Relaxed surfaces of TlPbTi2Hf4B10 (P3m1)

Miller indices refer to the conventional cell with roughly a = 3.1 Å, c = 24.9 Å. A slab's termination, or an adsorbate's site, needn't be the most stable one. Unless it was free, the lattice is the bulk crystal's, which may come from another functional.

A (0001) slab (10 B, 4 Hf, 1 Pb, 2 Ti and 1 Tl atoms), relaxed in r2SCAN with the first 10 atoms held:
18
Lattice="3.1462 0 0 -1.5731 2.7246 0 0 0 36.6729" pbc="T T F"
Hf 0 0 13.079
B 1.573 0.908 14.825
B 0 1.816 14.828
Hf 0 0 16.573
B 1.573 0.908 18.302
B 0 1.816 18.303
Hf 0 0 20.032
B 1.573 0.908 21.779
B 0 1.816 21.779
Hf 0 0 23.526
Tl 0 1.816 7.4
Ti 0 0 9.841
B 1.573 0.908 11.327
B 0 1.816 11.331
B 1.573 0.908 25.287
B 0 1.816 25.273
Ti 0 0 26.77
Pb 0 1.816 29.349

A (01-14) slab (50 B, 20 Hf, 5 Pb, 10 Ti and 5 Tl atoms), relaxed in r2SCAN with the first 31 atoms held:
90
Lattice="3.1462 0 0 0 27.0003 0 0 0 27.5248" pbc="T T F"
Hf 0 6.49 11.589
B 1.573 8.456 11.714
Tl 0 0.652 12.179
B 1.573 16.283 12.232
Hf 0 18.247 12.358
B 0 8.82 12.546
B 1.573 20.208 12.486
Hf 1.573 10.786 12.672
B 0 12.736 12.804
Ti 0 3.529 12.896
B 1.573 5.261 13.124
B 0 20.587 13.311
Pb 0 24.88 13.402
Ti 1.573 22.314 13.542
B 1.573 13.101 13.636
Hf 0 15.051 13.768
B 1.573 17.016 13.894
B 0 5.615 13.96
Hf 1.573 7.59 14.082
B 0 9.556 14.207
Tl 1.573 1.752 14.672
B 0 17.382 14.725
Hf 1.573 19.347 14.851
B 1.573 9.92 15.039
B 0 21.308 14.978
Hf 0 11.886 15.165
B 1.573 13.835 15.297
Ti 1.573 4.629 15.388
B 0 6.361 15.617
B 1.573 21.687 15.804
Pb 1.573 25.98 15.895
Hf 1.573 8.677 7.772
B 1.573 18.288 7.849
Pb 0 22.692 7.811
B 0 10.437 7.932
Ti 0 1.515 8.087
B 1.573 3.038 8.299
B 0 18.462 8.308
B 1.573 10.903 8.591
Ti 1.573 20.279 8.71
Hf 0 12.858 8.799
B 0 3.525 8.953
B 1.573 14.678 9.011
Hf 1.573 5.411 9.142
B 0 7.38 9.216
Tl 1.573 26.32 9.168
B 0 15.127 9.697
Hf 1.573 17.084 9.849
B 1.573 7.743 10.038
B 0 19.109 10.019
Hf 0 9.673 10.223
B 1.573 11.649 10.302
Ti 1.573 2.443 10.458
Pb 1.573 23.67 10.57
B 0 4.182 10.656
B 1.573 19.462 10.856
Ti 0 21.201 11.034
B 0 12.013 11.129
Hf 1.573 13.943 11.315
B 0 15.895 11.408
B 1.573 4.552 11.462
Ti 0 23.391 16.049
B 0 14.219 16.127
Hf 1.573 16.165 16.216
B 1.573 6.713 16.415
B 0 18.097 16.396
Hf 0 8.683 16.539
B 1.573 10.643 16.72
B 1.573 18.461 17.227
Hf 0 20.437 17.3
Tl 0 2.806 17.495
B 0 11.007 17.549
B 1.573 22.351 17.475
Hf 1.573 13.033 17.692
Ti 0 5.707 17.776
B 0 14.992 17.827
B 1.573 7.39 18.119
B 0 22.734 18.286
Ti 1.573 24.445 18.417
B 1.573 15.435 18.52
Hf 0 17.251 18.734
B 0 7.815 18.814
Pb 0 26.979 18.821
B 1.573 19.21 18.949
Hf 1.573 9.682 19.015
B 0 11.706 19.291
B 0 19.68 19.6
B 1.573 11.905 19.748
Hf 1.573 21.46 19.746
Tl 1.573 6.248 20.646

A (10-14) slab (50 B, 20 Hf, 5 Pb, 10 Ti and 5 Tl atoms), relaxed in r2SCAN with the first 33 atoms held:
90
Lattice="3.1462 0 0 0 27.0003 0 0 0 27.3382" pbc="T T F"
Hf 1.573 14.948 11.403
B 0 12.983 11.529
B 0 5.155 12.046
Pb 1.573 20.848 12.02
Hf 1.573 3.191 12.172
B 0 1.228 12.299
B 1.573 12.617 12.36
Hf 0 10.652 12.486
B 1.573 8.703 12.619
Ti 1.573 17.915 12.712
B 0 16.176 12.937
B 1.573 0.85 13.125
Tl 1.573 23.62 13.244
B 0 8.335 13.449
Ti 0 26.13 13.358
Hf 1.573 6.387 13.582
B 0 4.424 13.709
B 1.573 15.821 13.774
Hf 0 13.848 13.896
B 1.573 11.883 14.022
B 1.573 4.055 14.538
Pb 0 19.748 14.513
Hf 0 2.091 14.665
B 1.573 0.129 14.792
B 0 11.517 14.853
Hf 1.573 9.552 14.978
B 0 7.603 15.111
Ti 0 16.815 15.205
B 1.573 15.076 15.43
B 0 26.75 15.617
Tl 0 22.52 15.736
B 1.573 7.236 15.942
Ti 1.573 25.03 15.851
Hf 0 12.771 7.584
B 1.573 11.008 7.744
Tl 1.573 26.063 7.819
Ti 1.573 19.934 7.879
B 0 18.414 8.124
B 1.573 2.981 8.317
Ti 0 1.532 8.37
B 0 10.547 8.408
Hf 1.573 8.589 8.61
B 0 6.797 8.821
B 1.573 17.941 8.792
B 1.573 14.068 9.026
Hf 0 16.039 8.961
Pb 0 22.128 9.013
B 1.573 6.303 9.477
Hf 0 4.321 9.614
B 1.573 2.351 9.898
B 0 13.701 9.85
Hf 1.573 11.771 10.037
B 0 9.797 10.115
Ti 0 19.018 10.291
Tl 0 24.78 10.433
B 1.573 17.265 10.471
B 0 1.956 10.673
Ti 1.573 0.24 10.878
B 1.573 9.422 10.94
Hf 0 7.489 11.128
B 1.573 5.528 11.199
B 0 16.891 11.277
Hf 0 5.276 16.024
B 1.573 3.342 16.215
B 0 14.719 16.229
Hf 1.573 12.749 16.359
B 0 10.788 16.537
B 0 2.977 17.043
Hf 1.573 1.011 17.105
B 0 26.07 17.258
B 1.573 10.424 17.367
Hf 0 8.398 17.504
Pb 1.573 18.499 17.543
B 1.573 6.44 17.634
Ti 1.573 15.722 17.601
B 0 14.004 17.895
B 1.573 25.733 18.054
B 0 6.001 18.329
Hf 1.573 4.192 18.547
Tl 1.573 21.444 18.484
Ti 0 24.045 18.522
B 1.573 13.581 18.642
B 0 2.217 18.761
Hf 0 11.734 18.835
B 1.573 9.713 19.111
B 1.573 1.743 19.406
B 0 9.495 19.564
B 1.573 25.084 19.635
Hf 0 26.907 19.649
Pb 0 15.11 20.259

A (01-14) slab (50 B, 20 Hf, 5 Pb, 10 Ti and 5 Tl atoms), relaxed in r2SCAN with the first 31 atoms held:
90
Lattice="3.1462 0 0 0 27.0003 0 0 0 27.5303" pbc="T T F"
B 1.573 5.261 11.716
B 0 20.587 11.903
Pb 0 24.88 11.994
Ti 1.573 22.314 12.133
B 1.573 13.101 12.227
Hf 0 15.051 12.36
B 1.573 17.016 12.486
B 0 5.615 12.552
Hf 1.573 7.59 12.673
B 0 9.556 12.799
Tl 1.573 1.752 13.264
B 0 17.382 13.317
Hf 1.573 19.347 13.443
B 1.573 9.92 13.631
B 0 21.308 13.57
Hf 0 11.886 13.756
B 1.573 13.835 13.889
Ti 1.573 4.629 13.98
B 0 6.361 14.208
B 1.573 21.687 14.396
Pb 1.573 25.98 14.487
Ti 0 23.414 14.626
B 0 14.201 14.72
Hf 1.573 16.151 14.853
B 1.573 6.715 15.045
B 0 18.115 14.978
Hf 0 8.69 15.166
B 1.573 10.656 15.291
Tl 0 2.852 15.756
B 1.573 18.482 15.809
Hf 0 20.447 15.935
Tl 1.573 26.617 7.709
Hf 1.573 5.48 7.777
B 1.573 15.052 7.772
B 0 7.261 7.921
B 0 15.24 8.229
Hf 1.573 17.292 8.503
B 1.573 7.73 8.572
B 0 19.107 8.742
Hf 0 9.692 8.79
B 1.573 11.503 9.006
Pb 1.573 23.669 9.03
Ti 1.573 2.5 9.147
B 0 4.224 9.23
B 1.573 19.551 9.376
B 0 11.948 9.697
Ti 0 21.233 9.721
Hf 1.573 13.911 9.835
B 0 15.939 9.971
B 1.573 4.59 10.05
Hf 0 6.506 10.226
B 1.573 8.48 10.295
Tl 0 0.513 10.557
B 1.573 16.301 10.803
Hf 0 18.246 11.007
B 0 8.84 11.127
B 1.573 20.225 11.104
Hf 1.573 10.772 11.31
Ti 0 3.537 11.448
B 0 12.718 11.396
B 0 11.038 16.121
B 1.573 22.389 16.071
Hf 1.573 12.994 16.211
B 0 14.924 16.398
Ti 0 5.709 16.507
B 1.573 7.468 16.667
B 0 22.789 16.87
Ti 1.573 24.521 17.051
Pb 0 0.213 17.233
B 1.573 15.292 17.224
Hf 0 17.271 17.303
B 0 7.824 17.501
B 1.573 19.202 17.489
Hf 1.573 9.836 17.689
B 0 11.803 17.834
B 0 19.575 18.305
Hf 1.573 21.55 18.391
B 1.573 12.259 18.516
Tl 1.573 3.787 18.599
B 0 23.449 18.567
Hf 0 14.08 18.724
Ti 1.573 6.66 18.781
B 1.573 16.038 18.939
B 0 8.454 19.229
B 1.573 23.951 19.206
B 0 16.508 19.595
Ti 0 25.455 19.576
B 1.573 8.612 19.695
Hf 1.573 18.269 19.754
Pb 1.573 1.045 20.129

A (01-14) slab (50 B, 20 Hf, 5 Pb, 10 Ti and 5 Tl atoms), relaxed in r2SCAN with the first 33 atoms held:
90
Lattice="3.1462 0 0 0 27.0003 0 0 0 27.3317" pbc="T T F"
Hf 1.573 10.786 11.389
B 0 12.736 11.522
Ti 0 3.529 11.613
B 1.573 5.261 11.841
B 0 20.587 12.029
Pb 0 24.88 12.12
Ti 1.573 22.314 12.259
B 1.573 13.101 12.353
Hf 0 15.051 12.486
B 1.573 17.016 12.612
B 0 5.615 12.678
Hf 1.573 7.59 12.799
B 0 9.556 12.925
Tl 1.573 1.752 13.39
B 0 17.382 13.442
Hf 1.573 19.347 13.568
B 0 21.308 13.696
B 1.573 9.92 13.757
Hf 0 11.886 13.882
B 1.573 13.835 14.015
Ti 1.573 4.629 14.106
B 0 6.361 14.334
B 1.573 21.687 14.522
Pb 1.573 25.98 14.613
B 0 14.201 14.846
Ti 0 23.414 14.752
Hf 1.573 16.151 14.978
B 0 18.115 15.104
B 1.573 6.715 15.171
Hf 0 8.69 15.292
B 1.573 10.656 15.417
Tl 0 2.852 15.882
B 1.573 18.482 15.935
Hf 0 12.952 7.582
B 1.573 14.73 7.729
B 0 3.579 7.836
Hf 1.573 5.415 7.816
Tl 1.573 26.441 7.914
B 0 7.277 8.043
B 0 15.191 8.384
Hf 1.573 17.143 8.628
B 1.573 7.727 8.707
B 0 18.991 8.84
Ti 1.573 2.562 8.942
Hf 0 9.657 8.928
B 1.573 11.629 9.015
Pb 1.573 23.554 9.147
B 0 4.256 9.403
B 1.573 19.473 9.467
B 0 12.007 9.837
Ti 0 21.155 9.816
Hf 1.573 13.936 10.029
B 0 15.925 10.111
B 1.573 4.567 10.213
Hf 0 6.517 10.351
B 1.573 8.461 10.428
Tl 0 0.622 10.665
B 1.573 16.295 10.938
Hf 0 18.228 11.132
B 0 8.842 11.247
B 1.573 20.2 11.222
Hf 0 20.449 16.01
B 1.573 22.391 16.19
B 0 11.006 16.262
Hf 1.573 12.98 16.339
B 0 14.924 16.535
Ti 0 5.706 16.613
B 1.573 7.442 16.781
B 0 22.775 17.007
Ti 1.573 24.532 17.149
Pb 0 0.238 17.355
B 1.573 15.295 17.363
Hf 0 17.311 17.496
B 0 7.817 17.565
B 1.573 19.268 17.631
Hf 1.573 9.773 17.851
B 0 11.737 17.962
B 0 19.706 18.318
Hf 1.573 21.528 18.525
B 1.573 12.199 18.618
Tl 1.573 3.949 18.667
B 0 23.489 18.68
Hf 0 13.956 18.854
Ti 1.573 6.991 19.064
B 1.573 16.011 19.108
B 0 8.418 19.153
B 1.573 24.012 19.308
B 0 16.208 19.564
Ti 0 25.503 19.684
Pb 1.573 1.156 20.216

A (10-10) slab (40 B, 16 Hf, 4 Pb, 8 Ti and 4 Tl atoms), relaxed in r2SCAN with the first 30 atoms held:
72
Lattice="3.1462 0 0 0 24.703 0 0 0 25.8986" pbc="T T F"
Tl 0 1.514 11.133
B 0 5.349 11.133
B 0 8.842 11.133
B 0 12.317 11.133
B 0 15.793 11.133
B 0 19.283 11.133
Pb 0 23.187 11.133
B 1.573 5.336 12.041
B 1.573 8.839 12.041
B 1.573 12.316 12.041
B 1.573 15.793 12.041
B 1.573 19.296 12.041
Ti 0 3.857 12.949
Hf 0 7.093 12.949
Hf 0 10.587 12.949
Hf 0 14.047 12.949
Hf 0 17.54 12.949
Ti 0 20.783 12.949
Tl 1.573 1.514 13.858
B 1.573 5.349 13.858
B 1.573 8.842 13.858
B 1.573 12.317 13.858
B 1.573 15.793 13.858
B 1.573 19.283 13.858
Pb 1.573 23.187 13.858
B 0 5.336 14.766
B 0 8.839 14.766
B 0 12.316 14.766
B 0 15.793 14.766
B 0 19.296 14.766
Hf 0 7.081 7.621
Hf 0 14.053 7.597
Ti 0 20.681 7.677
Pb 1.573 23.171 7.909
Tl 1.573 1.648 8.107
B 1.573 5.446 8.521
B 1.573 8.646 8.467
B 1.573 12.489 8.464
B 1.573 15.622 8.467
B 1.573 19.448 8.544
B 0 5.349 9.301
B 0 8.807 9.279
B 0 12.341 9.274
B 0 15.766 9.275
B 0 19.297 9.359
Ti 1.573 3.89 10.227
Hf 1.573 10.576 10.155
Hf 1.573 17.516 10.187
Hf 1.573 7.097 10.313
Hf 1.573 14.052 10.306
Ti 1.573 20.833 10.302
Ti 1.573 3.792 15.611
Hf 1.573 10.582 15.593
Hf 1.573 17.534 15.585
Hf 1.573 7.119 15.715
Hf 1.573 14.053 15.739
Ti 1.573 20.75 15.686
B 0 5.358 16.55
B 0 8.867 16.622
B 0 12.292 16.625
B 0 15.819 16.619
B 0 19.266 16.604
Pb 0 23.015 16.932
Tl 0 1.343 17.059
B 1.573 5.17 17.367
B 1.573 9.013 17.43
B 1.573 12.148 17.433
B 1.573 15.971 17.429
B 1.573 19.152 17.387
Ti 0 3.927 18.17
Hf 0 10.578 18.302
Hf 0 17.542 18.279

A (10-14) slab (50 B, 20 Hf, 5 Pb, 10 Ti and 5 Tl atoms), relaxed in r2SCAN with the first 52 atoms held:
90
Lattice="3.1462 0 0 0 27.0003 0 0 0 30.378" pbc="T T F"
Hf 0 2.091 11.72
B 1.573 0.129 11.847
B 0 11.517 11.908
Hf 1.573 9.552 12.034
B 0 7.603 12.167
Ti 0 16.815 12.26
B 1.573 15.076 12.486
B 0 26.75 12.673
Tl 0 22.52 12.792
Ti 1.573 25.03 12.907
B 1.573 7.236 12.997
Hf 0 5.287 13.13
B 1.573 3.324 13.257
B 0 14.721 13.322
Hf 1.573 12.748 13.444
B 0 10.783 13.57
B 0 2.955 14.087
Pb 1.573 18.648 14.062
Hf 1.573 0.991 14.213
B 0 26.029 14.34
B 1.573 10.417 14.401
Hf 0 8.452 14.527
B 1.573 6.503 14.66
Ti 1.573 15.716 14.753
B 0 13.976 14.978
B 1.573 25.65 15.166
Tl 1.573 21.42 15.285
Ti 0 23.931 15.4
B 0 6.136 15.49
Hf 1.573 4.187 15.623
B 0 2.224 15.75
B 1.573 13.621 15.815
Hf 0 11.648 15.937
B 1.573 9.684 16.063
B 1.573 1.855 16.58
Pb 0 17.548 16.554
Hf 0 26.892 16.706
B 1.573 24.929 16.833
B 0 9.317 16.894
Hf 1.573 7.352 17.02
B 0 5.404 17.153
Ti 0 14.616 17.246
B 1.573 12.876 17.471
B 0 24.551 17.658
Tl 0 20.321 17.778
Ti 1.573 22.831 17.892
B 1.573 5.036 17.983
Hf 0 3.088 18.116
B 1.573 1.124 18.243
B 0 12.522 18.308
Hf 1.573 10.548 18.43
B 0 8.584 18.556
B 1.573 17.091 7.892
B 0 16.903 8.342
Hf 1.573 14.826 8.48
B 0 13.028 8.697
B 1.573 12.582 9.361
Hf 0 10.634 9.547
B 1.573 8.823 9.752
Ti 1.573 17.877 9.908
B 0 16.13 10.015
B 0 8.339 10.419
Hf 1.573 6.377 10.646
B 0 4.545 10.84
B 1.573 15.761 10.836
Hf 0 13.829 10.994
B 1.573 11.862 11.068
Pb 0 19.987 11.183
B 1.573 4.055 11.494
B 0 0.764 19.085
Hf 1.573 25.801 19.161
B 1.573 8.126 19.28
Pb 1.573 16.394 19.282
B 0 23.867 19.336
Hf 0 6.276 19.499
B 1.573 4.302 19.735
Ti 1.573 13.575 19.658
B 1.573 23.472 20.15
Ti 0 21.731 20.308
B 0 3.815 20.396
Tl 1.573 19.174 20.408
Hf 1.573 1.993 20.6
B 0 0.022 20.81
B 1.573 26.546 21.467
Hf 0 24.731 21.675
B 1.573 22.76 21.825
Pb 0 14.994 21.918
B 0 22.235 22.461
Ti 1.573 20.746 22.814
Tl 0 18.059 23.09

A (10-12) slab (40 B, 16 Hf, 4 Pb, 8 Ti and 4 Tl atoms), relaxed in r2SCAN with the first 32 atoms held:
72
Lattice="3.1462 0 0 0 25.2969 0 0 0 27.6896" pbc="T T F"
B 0 7.067 11.459
Hf 0 15.954 11.559
Tl 0 24.819 11.654
Hf 1.573 5.166 11.969
B 1.573 14.053 12.07
B 0 10.462 12.208
Ti 0 19.121 12.258
B 0 3.267 12.481
Hf 1.573 8.578 12.722
B 1.573 17.46 12.821
B 0 13.857 12.957
B 0 6.678 13.233
B 1.573 3.059 13.365
Hf 1.573 11.956 13.467
B 0 17.278 13.711
Pb 1.573 21.273 13.662
Ti 0 1.419 13.933
B 0 10.072 13.982
B 1.573 6.48 14.119
Hf 1.573 15.367 14.22
Tl 1.573 24.232 14.315
Hf 0 4.579 14.63
B 0 13.466 14.73
B 1.573 9.875 14.868
Ti 1.573 18.535 14.918
B 1.573 2.681 15.141
Hf 0 7.991 15.383
B 0 16.874 15.482
B 1.573 13.27 15.617
B 1.573 6.091 15.894
B 0 2.472 16.025
Hf 0 11.369 16.128
B 1.573 18.535 7.894
B 0 18.435 8.378
Hf 1.573 16.439 8.92
B 0 14.688 9.486
Ti 1.573 19.689 9.711
B 1.573 3.685 10.171
Hf 0 9.068 10.164
B 1.573 14.397 10.226
B 0 18.013 10.177
B 0 3.594 10.67
B 1.573 7.363 10.665
Pb 0 21.989 10.659
Hf 0 12.579 10.841
B 1.573 17.815 11.056
B 1.573 10.655 11.318
Ti 1.573 1.931 11.364
B 1.573 16.678 16.354
Pb 0 20.645 16.55
Ti 1.573 0.818 16.608
B 1.573 9.501 16.679
B 0 5.881 16.772
Hf 0 14.76 16.838
Tl 0 23.57 17.121
Hf 1.573 3.976 17.235
B 1.573 12.935 17.447
Ti 0 17.961 17.499
B 0 9.302 17.561
B 0 2.124 17.792
Hf 1.573 7.348 18.088
B 0 12.636 18.189
B 0 5.458 18.596
B 1.573 1.921 18.663
Hf 1.573 10.918 18.768
Ti 0 0.273 19.144
B 1.573 5.159 19.351
B 0 8.947 19.412
Pb 1.573 19.816 19.399
Hf 0 3.438 19.842
B 1.573 8.85 19.897
Tl 1.573 23.058 19.987

A (01-12) slab (40 B, 16 Hf, 4 Pb, 8 Ti and 4 Tl atoms), relaxed in r2SCAN with the first 31 atoms held:
72
Lattice="3.1462 0 0 0 25.2969 0 0 0 27.6896" pbc="T T F"
Hf 0 8.101 11.559
Pb 0 24.599 11.64
Hf 1.573 18.889 11.969
B 1.573 10.004 12.069
B 0 13.592 12.208
Ti 0 4.94 12.256
B 0 20.786 12.481
Hf 1.573 15.478 12.722
B 1.573 6.593 12.821
B 0 10.197 12.956
B 0 17.379 13.232
B 1.573 20.995 13.365
Hf 1.573 12.099 13.467
Tl 1.573 2.848 13.648
B 0 6.776 13.711
Ti 0 22.643 13.931
B 0 13.984 13.981
B 1.573 17.575 14.119
Hf 1.573 8.688 14.219
Pb 1.573 25.186 14.3
Hf 0 19.476 14.63
B 0 10.591 14.73
Ti 1.573 5.527 14.917
B 1.573 14.179 14.868
B 1.573 21.373 15.141
Hf 0 16.064 15.382
B 0 7.18 15.482
B 1.573 10.784 15.617
B 1.573 17.966 15.893
B 0 21.582 16.025
Hf 0 12.686 16.128
B 1.573 5.517 7.891
B 0 5.623 8.376
Hf 1.573 7.614 8.919
B 0 9.369 9.486
Ti 1.573 4.371 9.7
B 0 6.045 10.177
B 1.573 9.657 10.227
Hf 0 14.964 10.156
B 1.573 20.388 10.183
Tl 0 2.108 10.642
B 1.573 16.679 10.643
B 0 20.48 10.672
Hf 0 11.475 10.839
B 1.573 6.243 11.055
B 1.573 13.397 11.321
B 0 16.979 11.408
Ti 1.573 22.153 11.387
Tl 0 3.402 16.449
B 1.573 7.377 16.355
Ti 1.573 23.24 16.563
B 1.573 14.554 16.68
Hf 0 9.293 16.836
B 0 18.177 16.773
Pb 0 0.522 17.239
Hf 1.573 20.084 17.233
B 1.573 11.119 17.445
Ti 0 6.043 17.451
B 0 14.754 17.562
B 0 21.943 17.786
Hf 1.573 16.713 18.087
B 0 11.418 18.188
B 0 18.605 18.597
B 1.573 22.151 18.644
Hf 1.573 13.135 18.767
Ti 0 23.755 19.216
Tl 1.573 4.122 19.276
B 1.573 18.908 19.349
B 0 15.109 19.409
Hf 0 20.633 19.841
B 1.573 15.208 19.894
Pb 1.573 0.953 20.167

A (01-13) slab (40 B, 16 Hf, 4 Pb, 8 Ti and 4 Tl atoms), relaxed in r2SCAN with the first 34 atoms held:
72
Lattice="3.1462 0 0 -1.5731 26.0202 0 0 0 28.4154" pbc="T T F"
B 1.573 21.457 11.741
B 0 17.847 11.979
Ti 0 23.155 12.136
Pb 1.573 25.722 12.243
Ti 0 5.374 12.28
B 0 10.674 12.439
B 1.573 7.076 12.673
Hf 1.573 12.619 12.753
B 1.573 18.132 12.842
B 0 14.547 13.071
Hf 0 20.075 13.155
B 0 7.349 13.54
B 1.573 22.015 13.47
Tl 1.573 3.435 13.878
Hf 1.573 9.302 13.85
B 1.573 14.831 13.934
B 0 11.248 14.163
Hf 0 16.759 14.253
B 0 22.313 14.328
B 1.573 18.703 14.566
Ti 1.573 24.011 14.723
Pb 1.573 0.558 14.83
Ti 1.573 6.23 14.867
B 1.573 11.53 15.026
B 0 7.932 15.26
Hf 0 13.475 15.339
B 0 18.988 15.428
B 1.573 15.403 15.658
Hf 1.573 20.931 15.742
B 1.573 8.205 16.127
B 0 22.871 16.057
Hf 0 10.158 16.437
Tl 0 4.291 16.465
B 0 15.687 16.521
B 1.573 5.514 7.892
B 0 5.671 8.362
Hf 1.573 7.71 8.706
B 0 9.484 9.099
Ti 1.573 4.555 9.806
B 1.573 9.864 9.797
B 0 6.276 10.11
Hf 0 11.793 10.175
B 1.573 13.577 10.561
Tl 0 2.383 10.938
B 1.573 6.559 10.961
B 0 21.276 11.214
Hf 0 8.467 11.311
B 0 13.995 11.267
B 1.573 10.414 11.569
Hf 1.573 15.974 11.678
B 1.573 12.092 16.84
Hf 1.573 17.621 16.807
B 1.573 23.183 16.881
B 0 19.532 17.167
Ti 0 6.99 17.336
Ti 0 24.873 17.284
B 0 12.499 17.547
Pb 0 1.525 17.682
Hf 1.573 14.32 17.912
B 1.573 19.835 18.02
B 0 16.263 18.327
Hf 0 21.792 18.269
B 1.573 23.695 18.62
B 1.573 16.692 19.024
Tl 1.573 5.219 19.276
Hf 0 18.479 19.407
B 0 23.991 19.457
B 1.573 20.417 19.805
Ti 1.573 25.647 19.842
Pb 1.573 2.206 20.544
B 0 20.824 20.495
Hf 1.573 22.591 20.804

A (10-13) slab (40 B, 16 Hf, 4 Pb, 8 Ti and 4 Tl atoms), relaxed in r2SCAN with the first 34 atoms held:
72
Lattice="3.1462 0 0 1.5731 26.0202 0 0 0 28.4157" pbc="T T F"
B 1.573 1.928 11.741
B 3.146 5.541 11.98
Ti 3.146 0.238 12.139
Ti 3.146 18.019 12.283
Tl 3.146 23.749 12.265
B 3.146 12.711 12.44
B 1.573 16.309 12.673
B 1.573 5.254 12.842
Hf 1.573 10.768 12.753
B 3.146 8.841 13.072
Hf 3.146 3.311 13.156
B 1.573 1.37 13.47
B 3.146 16.037 13.54
B 1.573 8.554 13.934
Hf 1.573 14.084 13.85
Pb 1.573 20.016 13.9
B 3.146 12.141 14.164
B 3.146 1.072 14.328
Hf 3.146 6.628 14.253
B 1.573 4.685 14.567
Ti 3.146 25.403 14.726
Ti 1.573 17.163 14.869
Tl 1.573 22.893 14.852
B 1.573 11.855 15.026
Hf 3.146 9.912 15.34
B 3.146 15.453 15.26
B 3.146 4.398 15.428
Hf 1.573 2.455 15.742
B 1.573 7.985 15.659
B 3.146 0.514 16.057
B 1.573 15.181 16.127
Hf 3.146 13.228 16.437
B 3.146 7.698 16.521
Pb 3.146 19.16 16.487
B 1.573 17.871 7.897
B 3.146 17.723 8.366
Hf 1.573 15.676 8.706
B 3.146 13.903 9.099
B 1.573 13.523 9.795
Ti 1.573 18.844 9.818
B 3.146 17.118 10.11
Hf 3.146 11.595 10.176
B 1.573 9.809 10.562
Pb 3.146 21.056 10.936
B 1.573 16.833 10.961
B 3.146 2.107 11.212
B 3.146 9.39 11.265
Hf 3.146 14.922 11.31
B 1.573 12.972 11.569
Hf 1.573 7.413 11.679
Hf 1.573 5.766 16.808
B 1.573 11.296 16.843
B 1.573 0.2 16.882
B 3.146 3.857 17.168
Ti 3.146 16.399 17.349
Ti 1.573 24.535 17.326
B 3.146 10.888 17.548
Tl 3.146 21.942 17.571
Hf 1.573 9.067 17.913
B 1.573 3.557 18.02
Hf 3.146 1.601 18.273
B 3.146 7.126 18.326
B 3.146 25.724 18.63
B 1.573 6.7 19.023
Pb 1.573 18.09 19.339
Hf 3.146 4.917 19.409
B 1.573 25.432 19.479
B 1.573 2.98 19.805
Ti 3.146 23.744 19.779
Tl 1.573 21.162 20.351
B 3.146 2.578 20.499
Hf 1.573 0.815 20.808

A (01-13) slab (40 B, 16 Hf, 4 Pb, 8 Ti and 4 Tl atoms), relaxed in r2SCAN with the first 28 atoms held:
72
Lattice="3.1462 0 0 -1.5731 26.0202 0 0 0 25.1171" pbc="T T F"
Tl 1.573 1.723 10.894
Hf 1.573 7.59 10.865
B 1.573 13.119 10.949
B 0 9.536 11.178
Hf 0 15.047 11.268
B 0 20.601 11.343
B 1.573 16.991 11.582
Ti 1.573 22.299 11.738
Pb 0 24.866 11.846
Ti 1.573 4.518 11.882
B 1.573 9.818 12.041
B 0 6.22 12.276
Hf 0 11.763 12.355
B 0 17.276 12.444
B 1.573 13.691 12.673
Hf 1.573 19.22 12.757
B 1.573 6.493 13.142
B 0 21.16 13.072
Tl 0 2.579 13.48
Hf 0 8.446 13.452
B 0 13.975 13.536
B 1.573 10.392 13.765
Hf 1.573 15.903 13.855
B 1.573 21.457 13.93
B 0 17.847 14.168
Ti 0 23.155 14.325
Pb 1.573 25.722 14.432
Ti 0 5.374 14.469
Hf 1.573 17.614 7.694
B 1.573 12.148 7.787
Tl 0 0.854 8.024
B 0 19.371 8.042
B 1.573 4.882 8.128
Hf 0 6.712 8.272
B 0 12.301 8.277
B 1.573 8.547 8.667
Hf 1.573 14.273 8.722
B 1.573 19.758 8.719
Pb 1.573 23.857 8.788
B 0 16.182 8.994
Ti 0 3.761 9.161
Ti 0 21.406 9.214
B 0 8.916 9.389
Hf 1.573 10.849 9.731
B 1.573 5.419 9.75
B 1.573 16.469 9.848
B 0 12.832 10.078
Hf 0 18.354 10.237
B 1.573 20.308 10.513
B 0 5.662 10.585
B 0 10.668 14.635
B 1.573 7.073 14.818
Hf 1.573 12.617 14.895
B 1.573 18.126 15.038
B 0 14.501 15.273
Hf 0 20.096 15.376
B 0 7.381 15.635
B 1.573 22.026 15.675
Hf 1.573 9.309 16.1
B 1.573 14.795 16.122
Tl 1.573 3.432 16.336
B 0 11.256 16.415
Hf 0 16.696 16.393
B 0 22.437 16.399
B 1.573 18.666 16.84
Ti 1.573 23.938 16.826
Ti 1.573 6.425 17.05
B 1.573 11.665 17.114
B 0 7.832 17.271
B 0 18.813 17.329
Pb 1.573 0.482 17.397
Hf 0 13.381 17.442
